Relaxed structures from a DFT study of P on Se's site at the intrinsic stacking fault on (111) in ZnSe (F-43m)

They can include metastable forms and reference structures, such as a clean host or a free molecule. Learned potentials proposed many of the starting structures, and made any amorphous part.

A guest at one site (PSe95Zn96, charge -1), relaxed in r2SCAN:
192
Lattice="12.0207 -6.9402 0 0 13.8803 0 0 0 26.1967" pbc="T T T"
Se 6.009 -3.47 2.441
Se 10.017 -3.47 2.441
Se 0.001 0 2.44
Se 4.008 0 2.441
Se 8.014 0 2.443
Se 2.004 3.47 2.441
Se 6.012 3.471 2.441
Se 10.018 3.469 2.441
Se 0.001 6.938 2.441
Se 4.007 6.94 2.443
Se 8.014 6.94 2.441
Se 2.004 10.41 2.441
Zn 8.013 -4.626 3.267
Zn 2.004 -1.157 3.268
Zn 6.01 -1.156 3.269
Zn 10.018 -1.158 3.269
Zn 0 2.313 3.268
Zn 4.009 2.314 3.267
Zn 8.015 2.314 3.269
Zn 2.004 5.782 3.269
Zn 6.012 5.784 3.269
Zn 10.018 5.783 3.268
Zn 0.001 9.252 3.267
Zn 4.007 9.254 3.27
Se 8.014 -4.627 5.712
Se 2.003 -1.156 5.712
Se 6.009 -1.157 5.717
Se 10.018 -1.159 5.717
Se 0.001 2.312 5.712
Se 4.008 2.314 5.712
Se 8.016 2.314 5.717
Se 2.004 5.781 5.717
Se 6.012 5.784 5.717
Se 10.019 5.784 5.712
Se 0.001 9.252 5.712
Se 4.006 9.254 5.717
Zn 4.002 -2.311 6.548
Zn 8.013 -2.315 6.544
Zn 6.01 1.158 6.544
Zn 10.02 1.156 6.544
Zn 0 4.621 6.547
Zn 4.009 4.625 6.544
Zn 8.019 4.629 6.548
Zn 2.002 8.096 6.544
Zn 6.012 8.098 6.544
Zn 10.018 -5.784 6.551
Zn 2.004 1.157 6.552
Zn 0.001 11.566 6.552
Se 10.032 -5.792 8.981
Se 4.001 -2.31 8.991
Se 8.015 -2.315 8.989
Se 1.989 1.148 8.982
Se 6.009 1.156 8.989
Se 10.018 1.158 8.989
Se 0 4.619 8.991
Se 4.006 4.625 8.989
Se 8.021 4.63 8.991
Se 2.003 8.098 8.989
Se 6.013 8.096 8.989
Se 0.001 11.584 8.982
Zn 6.005 -3.467 9.813
Zn 10.017 -3.491 9.825
Zn 3.991 0.011 9.824
Zn 8.014 0 9.813
Zn 2.005 3.449 9.824
Zn 6.016 3.473 9.813
Zn 10.037 3.479 9.824
Zn 0 6.934 9.813
Zn 4.007 6.94 9.813
Zn 8.031 6.951 9.825
Zn 1.985 10.419 9.824
Zn -0.001 0.001 9.981
Se 6.006 -3.468 12.269
Se 10.009 -3.485 12.275
P 0.001 -0.001 12.27
Se 3.999 0.014 12.274
Se 8.015 -0.001 12.269
Se 2.012 3.456 12.274
Se 6.015 3.471 12.269
Se 10.034 3.469 12.274
Se 0.001 6.935 12.269
Se 4.007 6.939 12.269
Se 8.022 6.954 12.275
Se 1.988 10.409 12.274
Zn 10.155 -5.864 13.035
Zn 1.865 1.078 13.034
Zn 0 11.725 13.033
Zn 3.99 -2.303 13.065
Zn 8.022 -2.32 13.079
Zn 6.001 1.152 13.079
Zn 10.019 1.166 13.079
Zn 0 4.606 13.065
Zn 4 4.62 13.08
Zn 8.031 4.636 13.065
Zn 2.002 8.106 13.079
Zn 6.019 8.093 13.08
Se 10.016 -5.783 15.54
Se 4.004 -2.312 15.541
Se 8.015 -2.314 15.548
Se 2.005 1.157 15.539
Se 6.01 1.156 15.548
Se 10.017 1.157 15.548
Se 0 4.623 15.541
Se 4.007 4.626 15.548
Se 8.017 4.628 15.541
Se 2.004 8.097 15.548
Se 6.011 8.096 15.548
Se 0 11.566 15.538
Zn 0.001 0 16.345
Zn 6.006 -3.467 16.352
Zn 10.02 -3.485 16.352
Zn 3.994 0.005 16.351
Zn 8.014 0 16.356
Zn 2.002 3.455 16.352
Zn 6.016 3.473 16.352
Zn 10.03 3.479 16.351
Zn 0 6.934 16.352
Zn 4.007 6.94 16.356
Zn 8.028 6.945 16.352
Zn 1.991 10.419 16.352
Se 6.011 -3.471 18.817
Se 10.019 -3.469 18.819
Se 0 -0.001 18.819
Se 4.008 -0.002 18.819
Se 8.014 0 18.82
Se 2.003 3.471 18.819
Se 6.01 3.469 18.817
Se 10.016 3.47 18.819
Se 0 6.941 18.817
Se 4.007 6.94 18.82
Se 8.014 6.938 18.819
Se 2.006 10.41 18.819
Zn 8.016 -4.628 19.628
Zn 2.001 -1.155 19.63
Zn 6.01 -1.157 19.63
Zn 10.019 -1.158 19.631
Zn 0 2.309 19.63
Zn 4.005 2.312 19.628
Zn 8.014 2.314 19.63
Zn 2.003 5.782 19.631
Zn 6.012 5.783 19.631
Zn 10.021 5.785 19.63
Zn 0 9.256 19.628
Zn 4.007 9.254 19.63
Se 8.014 -4.627 22.091
Se 2.004 -1.157 22.092
Se 6.011 -1.157 22.092
Se 10.018 -1.156 22.092
Se 0 2.314 22.092
Se 4.007 2.313 22.091
Se 8.014 2.313 22.092
Se 2.004 5.784 22.092
Se 6.01 5.783 22.092
Se 10.017 5.783 22.092
Se 0 9.253 22.091
Se 4.008 9.253 22.092
Zn 10.018 -5.784 22.908
Zn 4.007 -2.314 22.908
Zn 8.015 -2.314 22.908
Zn 2.004 1.156 22.908
Zn 6.01 1.156 22.908
Zn 10.018 1.157 22.908
Zn 0 4.626 22.908
Zn 4.007 4.626 22.908
Zn 8.015 4.627 22.908
Zn 2.004 8.097 22.908
Zn 6.011 8.096 22.908
Zn 0 11.567 22.908
Se 10.018 -5.784 25.365
Se 4.007 -2.314 25.365
Se 8.014 -2.313 25.365
Se 2.004 1.157 25.365
Se 6.011 1.157 25.365
Se 10.018 1.156 25.365
Se 0 4.626 25.365
Se 4.008 4.627 25.365
Se 8.014 4.627 25.365
Se 2.004 8.096 25.365
Se 6.011 8.097 25.365
Se 0.001 11.566 25.365
Zn 6.01 -3.47 26.187
Zn 10.018 -3.47 26.186
Zn 0.001 0 26.186
Zn 4.008 0 26.186
Zn 8.014 0 26.188
Zn 2.004 3.47 26.186
Zn 6.011 3.47 26.187
Zn 10.018 3.47 26.186
Zn 0.001 6.939 26.186
Zn 4.007 6.94 26.188
Zn 8.014 6.94 26.187
Zn 2.004 10.41 26.187

A guest at one site (PSe95Zn96, charge -1), relaxed in r2SCAN:
192
Lattice="12.0207 -6.9402 0 0 13.8803 0 0 0 26.1967" pbc="T T T"
Se 6.01 -3.47 2.439
Se 10.017 -3.47 2.44
Se 0 0 2.44
Se 4.007 0 2.44
Se 8.014 0 2.44
Se 2.003 3.47 2.44
Se 6.01 3.47 2.44
Se 10.017 3.47 2.44
Se 0 6.94 2.44
Se 4.007 6.94 2.44
Se 8.014 6.94 2.44
Se 2.003 10.41 2.44
Zn 8.013 -4.627 3.262
Zn 2.003 -1.157 3.262
Zn 6.01 -1.157 3.262
Zn 10.017 -1.157 3.262
Zn 0 2.313 3.262
Zn 4.007 2.313 3.262
Zn 8.014 2.313 3.262
Zn 2.003 5.783 3.262
Zn 6.011 5.783 3.262
Zn 10.017 5.783 3.262
Zn 0 9.253 3.262
Zn 4.007 9.253 3.262
Se 8.013 -4.626 5.713
Se 2.003 -1.157 5.712
Se 6.01 -1.157 5.713
Se 10.016 -1.156 5.713
Se 0 2.313 5.712
Se 4.007 2.313 5.712
Se 8.014 2.314 5.713
Se 2.003 5.783 5.713
Se 6.011 5.784 5.713
Se 10.017 5.783 5.714
Se 0 9.253 5.713
Se 4.007 9.253 5.713
Zn 10.017 -5.783 6.54
Zn 4.006 -2.314 6.539
Zn 8.013 -2.313 6.541
Zn 2.003 1.157 6.542
Zn 6.01 1.158 6.54
Zn 10.017 1.157 6.541
Zn -0.001 4.626 6.539
Zn 4.007 4.626 6.539
Zn 8.014 4.627 6.541
Zn 2.003 8.096 6.541
Zn 6.01 8.097 6.541
Zn 0.001 11.566 6.54
Se 10.018 -5.783 8.985
Se 4.007 -2.313 8.984
Se 8.014 -2.313 8.988
Se 2.004 1.157 8.982
Se 6.01 1.157 8.985
Se 10.017 1.157 8.988
Se 0 4.627 8.984
Se 4.007 4.626 8.984
Se 8.013 4.627 8.988
Se 2.003 8.098 8.988
Se 6.01 8.097 8.988
Se 0 11.567 8.985
Zn 6.009 -3.468 9.821
Zn 10.019 -3.471 9.824
Zn 0.002 0.002 9.828
Zn 4.006 0.001 9.829
Zn 8.012 0.001 9.82
Zn 2.003 3.469 9.828
Zn 6.008 3.469 9.825
Zn 10.019 3.472 9.821
Zn 0.001 6.938 9.821
Zn 4.007 6.938 9.82
Zn 8.016 6.941 9.821
Zn 2.004 10.413 9.824
Se 6.009 -3.469 12.27
Se 10.023 -3.473 12.272
Se 0.014 0.008 12.263
Se 3.993 0.009 12.263
Se 8.012 0.001 12.27
Se 2.004 3.454 12.263
Se 6.005 3.467 12.273
Se 10.019 3.472 12.271
Se 0.001 6.939 12.271
Se 4.007 6.939 12.27
Se 8.016 6.941 12.271
Se 2.004 10.417 12.273
Zn 10.035 -5.794 13.108
Zn 4.009 -2.293 13.108
Zn 8.019 -2.316 13.096
Zn 5.994 1.145 13.109
Zn 10.017 1.157 13.098
Zn 0.019 4.618 13.108
Zn 3.989 4.619 13.108
Zn 8.009 4.624 13.097
Zn 2.004 8.103 13.097
Zn 6.011 8.097 13.098
Zn 0 11.587 13.109
Zn 2.003 1.156 13.264
Se 4.015 -2.299 15.558
Se 8.019 -2.316 15.552
Se 6.002 1.142 15.558
P 2.004 1.157 15.553
Se 10.018 1.157 15.553
Se 0.017 4.627 15.558
Se 3.991 4.627 15.558
Se 8.01 4.624 15.552
Se 12.013 4.642 15.558
Se 2.004 8.102 15.552
Se 6.011 8.097 15.553
Se 10.026 8.083 15.557
Zn 10.035 -3.479 16.343
Zn 0.138 0.08 16.311
Zn 3.87 0.08 16.313
Zn 2.004 3.312 16.313
Zn 5.994 3.461 16.343
Zn 2.004 10.43 16.343
Zn 6.003 -3.463 16.356
Zn 8.005 0.004 16.357
Zn 10.026 3.477 16.357
Zn 0.003 6.93 16.357
Zn 4.006 6.93 16.357
Zn 8.024 6.944 16.357
Se 6.015 -3.47 18.82
Se 10.025 -3.475 18.813
Se 4.013 -0.004 18.81
Se 8.016 -0.003 18.82
Se 2.004 3.477 18.81
Se 6.003 3.465 18.813
Se 10.014 3.47 18.82
Se 0.003 6.943 18.82
Se 4.006 6.943 18.82
Se 8.013 6.937 18.82
Se 12.015 6.936 18.809
Se 2.004 10.419 18.813
Zn 8.021 -4.627 19.622
Zn 6 -1.151 19.625
Zn 10.021 -1.163 19.622
Zn 2.004 -1.136 19.619
Zn 0.018 2.303 19.619
Zn 3.989 2.303 19.619
Zn 8.008 2.313 19.622
Zn 2.004 5.771 19.625
Zn 6.008 5.777 19.622
Zn 10.028 5.789 19.625
Zn 0.004 9.259 19.622
Zn 4.004 9.26 19.622
Se 8.016 -4.628 22.088
Se 2.004 -1.157 22.09
Se 6.013 -1.159 22.093
Se 10.019 -1.158 22.088
Se 0.001 2.313 22.09
Se 4.007 2.313 22.09
Se 8.012 2.312 22.089
Se 2.004 5.786 22.093
Se 6.009 5.782 22.089
Se 10.015 5.782 22.093
Se 0.001 9.255 22.089
Se 4.007 9.255 22.089
Zn 10.021 -5.784 22.902
Zn 4.006 -2.311 22.902
Zn 8.016 -2.314 22.902
Zn 2.004 1.156 22.902
Zn 6.008 1.156 22.902
Zn 10.018 1.156 22.899
Zn 0.002 4.624 22.902
Zn 4.005 4.624 22.902
Zn 8.013 4.626 22.902
Zn 2.004 8.098 22.902
Zn 6.011 8.097 22.899
Zn 0.001 11.57 22.902
Se 10.017 -5.784 25.364
Se 4.007 -2.314 25.364
Se 8.015 -2.314 25.364
Se 2.004 1.156 25.364
Se 6.011 1.156 25.364
Se 10.017 1.156 25.361
Se 0 4.627 25.364
Se 4.007 4.627 25.364
Se 8.013 4.626 25.364
Se 2.004 8.098 25.364
Se 6.01 8.097 25.361
Se 0 11.566 25.364
Zn 6.011 -3.471 26.179
Zn 10.018 -3.471 26.181
Zn 0 0 26.18
Zn 4.007 0 26.18
Zn 8.014 0 26.179
Zn 2.004 3.47 26.18
Zn 6.01 3.469 26.181
Zn 10.017 3.47 26.179
Zn 0 6.94 26.18
Zn 4.007 6.94 26.18
Zn 8.014 6.94 26.179
Zn 2.004 10.411 26.181

A guest at one site (PSe95Zn96, charge -1), relaxed in r2SCAN:
192
Lattice="12.0207 -6.9402 0 0 13.8803 0 0 0 26.1967" pbc="T T T"
Zn 6.01 -3.469 -0.002
Zn 0 0 -0.002
Zn 4.007 0 -0.002
Zn 8.013 0.001 -0.002
Zn 2.004 3.47 -0.002
Zn 10.018 3.471 -0.002
Zn 0 6.939 -0.002
Zn 4.007 6.939 -0.002
Zn 8.015 6.941 -0.002
Se 6.009 -3.469 2.445
Se 10.017 -3.469 2.441
Se 0.002 0.001 2.442
Se 4.006 0.001 2.442
Se 8.012 0.001 2.445
Se 2.004 3.469 2.442
Se 6.011 3.471 2.441
Se 10.019 3.472 2.445
Se 0.001 6.939 2.445
Se 4.007 6.939 2.445
Se 8.016 6.941 2.445
Se 2.004 10.41 2.441
Zn 8.015 -4.625 3.272
Zn 2.004 -1.157 3.282
Zn 6.006 -1.154 3.277
Zn 10.016 -1.158 3.272
Zn 0 2.314 3.282
Zn 4.008 2.314 3.282
Zn 8.014 2.316 3.272
Zn 2.004 5.778 3.277
Zn 6.012 5.782 3.272
Zn 10.022 5.786 3.277
Zn 0.002 9.253 3.272
Zn 4.005 9.253 3.272
Se 8.015 -4.626 5.717
Se 6.004 -1.152 5.72
Se 10.017 -1.158 5.717
Se 2.004 -1.141 5.713
Se 0.014 2.306 5.713
Se 3.993 2.306 5.713
Se 8.013 2.314 5.717
Se 2.004 5.775 5.72
Se 6.011 5.782 5.717
Se 10.025 5.788 5.721
Se 0.001 9.254 5.717
Se 4.006 9.254 5.717
Zn 10.033 -5.77 6.548
Zn 8.007 -2.309 6.537
Zn 12.018 -2.333 6.548
Zn 5.995 1.17 6.548
Zn 10.017 1.157 6.536
Zn 4.011 4.606 6.549
Zn 8.021 4.631 6.536
Zn 2.003 8.089 6.536
Zn 6.011 8.097 6.536
Zn 0.02 11.574 6.548
Zn 3.988 11.574 6.548
Zn 2.003 1.156 6.703
Se 4.013 -2.3 8.993
Se 8.017 -2.315 8.987
Se 6.002 1.145 8.993
P 2.003 1.157 8.986
Se 10.018 1.157 8.986
Se 0.014 4.626 8.992
Se 3.993 4.626 8.993
Se 8.011 4.625 8.987
Se 12.014 4.639 8.993
Se 2.004 8.1 8.987
Se 6.011 8.097 8.986
Se 10.025 8.085 8.993
Zn 0.136 0.079 9.745
Zn 3.87 0.079 9.745
Zn 2.003 3.312 9.745
Zn 6.002 -3.464 9.795
Zn 10.032 -3.479 9.784
Zn 8.004 0.005 9.794
Zn 5.995 3.461 9.784
Zn 10.026 3.476 9.795
Zn 0.002 6.93 9.795
Zn 4.007 6.93 9.794
Zn 8.023 6.944 9.795
Zn 2.004 10.428 9.784
Se 6.01 -3.47 12.264
Se 10.02 -3.471 12.26
Se 4.009 -0.001 12.253
Se 8.014 0.001 12.264
Se 2.004 3.472 12.252
Se 6.008 3.469 12.259
Se 10.018 3.47 12.264
Se 0 6.939 12.264
Se 4.007 6.94 12.264
Se 8.014 6.941 12.264
Se 12.019 6.939 12.253
Se 2.004 10.413 12.259
Zn 10.032 -5.79 13.073
Zn 4.005 -2.298 13.073
Zn 8.018 -2.316 13.075
Zn 2.003 1.157 13.064
Zn 5.997 1.151 13.073
Zn 10.017 1.157 13.078
Zn 0.013 4.618 13.073
Zn 3.995 4.618 13.073
Zn 8.01 4.624 13.075
Zn 2.004 8.102 13.075
Zn 6.01 8.097 13.078
Zn 0.002 11.582 13.073
Se 10.017 -5.783 15.546
Se 4.007 -2.314 15.546
Se 8.014 -2.313 15.545
Se 2.004 1.157 15.545
Se 6.011 1.157 15.546
Se 10.017 1.157 15.547
Se 0 4.627 15.546
Se 4.008 4.627 15.546
Se 8.014 4.627 15.545
Se 2.004 8.097 15.545
Se 6.01 8.097 15.547
Se 0.001 11.567 15.546
Zn 6.009 -3.469 16.359
Zn 10.018 -3.47 16.36
Zn 0.003 0.002 16.357
Zn 4.004 0.002 16.357
Zn 8.012 0.001 16.359
Zn 2.004 3.467 16.357
Zn 6.01 3.47 16.36
Zn 10.019 3.471 16.359
Zn 0.001 6.939 16.359
Zn 4.007 6.939 16.359
Zn 8.016 6.941 16.359
Zn 2.004 10.411 16.36
Se 6.011 -3.47 18.82
Se 10.017 -3.47 18.821
Se 0 0 18.82
Se 4.007 0 18.82
Se 8.014 0 18.82
Se 2.004 3.471 18.82
Se 6.011 3.47 18.821
Se 10.017 3.47 18.82
Se 0 6.941 18.82
Se 4.007 6.941 18.82
Se 8.014 6.94 18.82
Se 2.004 10.41 18.821
Zn 8.014 -4.627 19.637
Zn 2.004 -1.156 19.636
Zn 6.01 -1.156 19.636
Zn 10.018 -1.157 19.637
Zn 0.001 2.313 19.636
Zn 4.006 2.313 19.636
Zn 8.014 2.313 19.637
Zn 2.004 5.783 19.636
Zn 6.01 5.784 19.637
Zn 10.018 5.784 19.636
Zn 0 9.254 19.637
Zn 4.007 9.254 19.637
Se 8.014 -4.627 22.094
Se 2.004 -1.157 22.093
Se 6.01 -1.156 22.093
Se 10.017 -1.156 22.094
Se 0 2.314 22.093
Se 4.007 2.314 22.093
Se 8.014 2.314 22.094
Se 2.004 5.783 22.093
Se 6.011 5.784 22.094
Se 10.018 5.784 22.093
Se 0 9.253 22.094
Se 4.007 9.253 22.094
Zn 10.018 -5.783 22.915
Zn 4.007 -2.313 22.915
Zn 8.013 -2.313 22.915
Zn 2.004 1.157 22.915
Zn 6.011 1.157 22.915
Zn 10.018 1.157 22.916
Zn 0 4.627 22.915
Zn 4.007 4.627 22.915
Zn 8.015 4.627 22.915
Zn 2.004 8.096 22.915
Zn 6.011 8.097 22.917
Zn 0 11.567 22.915
Se 10.018 -5.783 25.366
Se 4.007 -2.313 25.366
Se 8.013 -2.312 25.366
Se 2.004 1.157 25.366
Se 6.011 1.157 25.366
Se 10.018 1.157 25.368
Se 0 4.627 25.366
Se 4.007 4.627 25.366
Se 8.015 4.628 25.366
Se 2.004 8.095 25.366
Se 6.011 8.097 25.368
Se 0.001 11.567 25.366
Zn 10.016 -3.469 26.192
Zn 6.012 3.471 26.192
Zn 2.004 10.409 26.192

A guest at one site (PSe95Zn96, charge -1), relaxed in r2SCAN:
192
Lattice="12.0207 -6.9402 0 0 13.8803 0 0 0 26.1967" pbc="T T T"
Zn 10.013 -3.49 0.005
Zn 3.992 0.013 0.005
Zn 2.007 3.451 0.005
Zn 10.037 3.477 0.005
Zn 8.029 6.954 0.005
Zn 1.984 10.417 0.005
Zn 0.001 0 0.158
Se 6.013 -3.471 2.443
Se 10.031 -3.471 2.45
P 0 0 2.442
Se 3.999 -0.011 2.449
Se 8.014 0.001 2.443
Se 1.989 3.469 2.45
Se 6.007 3.469 2.443
Se 10.011 3.483 2.45
Se 0 6.943 2.443
Se 4.007 6.941 2.443
Se 8.022 6.929 2.45
Se 2.01 10.423 2.45
Zn 8.029 -4.635 3.236
Zn 6 -1.152 3.246
Zn 10.018 -1.167 3.246
Zn 1.867 -1.077 3.197
Zn 0 2.155 3.196
Zn 3.992 2.305 3.236
Zn 8.022 2.32 3.246
Zn 2.003 5.773 3.246
Zn 6.02 5.789 3.246
Zn 10.154 5.863 3.196
Zn 0 9.271 3.236
Zn 3.998 9.261 3.246
Se 8.021 -4.63 5.706
Se 2.01 -1.16 5.697
Se 6.012 -1.159 5.71
Se 10.019 -1.154 5.71
Se 0 2.321 5.697
Se 4 2.31 5.706
Se 8.011 2.314 5.71
Se 2.002 5.787 5.71
Se 6.009 5.781 5.71
Se 10.012 5.78 5.697
Se 0 9.262 5.706
Se 4.01 9.254 5.71
Zn 10.036 -5.794 6.508
Zn 3.996 -2.307 6.515
Zn 8.017 -2.318 6.513
Zn 1.985 1.146 6.508
Zn 6.005 1.157 6.513
Zn 10.02 1.162 6.513
Zn 0 4.614 6.515
Zn 4.004 4.622 6.513
Zn 8.025 4.633 6.515
Zn 2.001 8.103 6.513
Zn 6.016 8.097 6.513
Zn 0 11.589 6.507
Se 10.018 -5.783 8.979
Se 4.009 -2.314 8.982
Se 8.015 -2.313 8.979
Se 2.003 1.157 8.979
Se 6.009 1.157 8.979
Se 10.017 1.159 8.979
Se 0 4.63 8.982
Se 4.006 4.627 8.979
Se 8.012 4.626 8.982
Se 2.004 8.099 8.979
Se 6.012 8.097 8.979
Se 0 11.568 8.979
Zn 6.012 -3.47 9.797
Zn 10.02 -3.472 9.796
Zn 0 0.001 9.796
Zn 4.004 0.001 9.796
Zn 8.014 0.001 9.795
Zn 2.001 3.468 9.796
Zn 6.009 3.47 9.797
Zn 10.019 3.474 9.796
Zn 0 6.943 9.797
Zn 4.007 6.941 9.795
Zn 8.018 6.941 9.796
Zn 2.002 10.414 9.796
Se 6.011 -3.469 12.264
Se 10.017 -3.469 12.264
Se 0 0.001 12.265
Se 4.007 0.001 12.264
Se 8.014 0.001 12.262
Se 2.004 3.471 12.264
Se 6.01 3.471 12.264
Se 10.017 3.471 12.264
Se 0 6.942 12.264
Se 4.007 6.941 12.262
Se 8.014 6.941 12.264
Se 2.004 10.411 12.264
Zn 10.017 -5.782 13.088
Zn 4.007 -2.312 13.087
Zn 8.014 -2.312 13.088
Zn 2.003 1.158 13.088
Zn 6.01 1.157 13.088
Zn 10.017 1.158 13.088
Zn 0 4.628 13.087
Zn 4.006 4.628 13.088
Zn 8.014 4.628 13.087
Zn 2.004 8.098 13.088
Zn 6.01 8.098 13.088
Zn 0 11.569 13.088
Se 10.017 -5.782 15.549
Se 4.007 -2.312 15.548
Se 8.013 -2.311 15.549
Se 2.004 1.158 15.549
Se 6.011 1.158 15.549
Se 10.017 1.158 15.549
Se 0 4.628 15.548
Se 4.007 4.629 15.549
Se 8.014 4.629 15.548
Se 2.004 8.098 15.549
Se 6.01 8.098 15.549
Se 0 11.568 15.549
Zn 6.01 -3.468 16.372
Zn 10.017 -3.468 16.372
Zn 0 0.002 16.373
Zn 4.007 0.002 16.372
Zn 8.014 0.002 16.374
Zn 2.004 3.472 16.372
Zn 6.011 3.472 16.372
Zn 10.017 3.472 16.372
Zn 0 6.941 16.372
Zn 4.007 6.942 16.374
Zn 8.014 6.942 16.372
Zn 2.003 10.412 16.372
Se 6.009 -3.468 18.823
Se 10.017 -3.469 18.823
Se 0 0.002 18.823
Se 4.007 0.002 18.823
Se 8.014 0.002 18.825
Se 2.004 3.472 18.823
Se 6.011 3.472 18.823
Se 10.017 3.472 18.823
Se 0 6.94 18.823
Se 4.007 6.942 18.825
Se 8.014 6.942 18.823
Se 2.003 10.412 18.823
Zn 8.013 -4.625 19.649
Zn 4.008 2.316 19.649
Zn 0 9.254 19.648
Zn 2.003 -1.155 19.651
Zn 6.009 -1.155 19.651
Zn 10.017 -1.156 19.651
Zn 0 2.315 19.651
Zn 8.015 2.316 19.651
Zn 2.003 5.784 19.651
Zn 6.011 5.786 19.651
Zn 10.017 5.785 19.651
Zn 4.006 9.256 19.651
Se 8.013 -4.625 22.094
Se 2.002 -1.155 22.095
Se 6.009 -1.155 22.098
Se 10.018 -1.157 22.098
Se 0 2.313 22.095
Se 4.007 2.315 22.094
Se 8.015 2.316 22.098
Se 2.003 5.783 22.098
Se 6.012 5.785 22.098
Se 10.019 5.785 22.095
Se 0 9.254 22.094
Se 4.006 9.256 22.098
Zn 10.017 -5.782 22.935
Zn 4.002 -2.31 22.93
Zn 8.012 -2.313 22.926
Zn 2.004 1.158 22.935
Zn 6.01 1.16 22.925
Zn 10.019 1.157 22.925
Zn 0 4.622 22.93
Zn 4.008 4.627 22.926
Zn 8.018 4.631 22.93
Zn 2.001 8.097 22.925
Zn 6.011 8.1 22.925
Zn 0 11.567 22.935
Se 10.031 -5.791 25.366
Se 3.999 -2.309 25.373
Se 8.014 -2.314 25.37
Se 1.99 1.15 25.366
Se 6.009 1.158 25.37
Se 10.018 1.157 25.37
Se 0 4.619 25.374
Se 4.007 4.626 25.37
Se 8.021 4.631 25.374
Se 2.002 8.098 25.37
Se 6.011 8.098 25.37
Se 0 11.583 25.366
Zn 6.003 -3.465 26.189
Zn 8.014 0 26.189
Zn 6.017 3.474 26.19
Zn 0 6.933 26.189
Zn 4.007 6.941 26.189
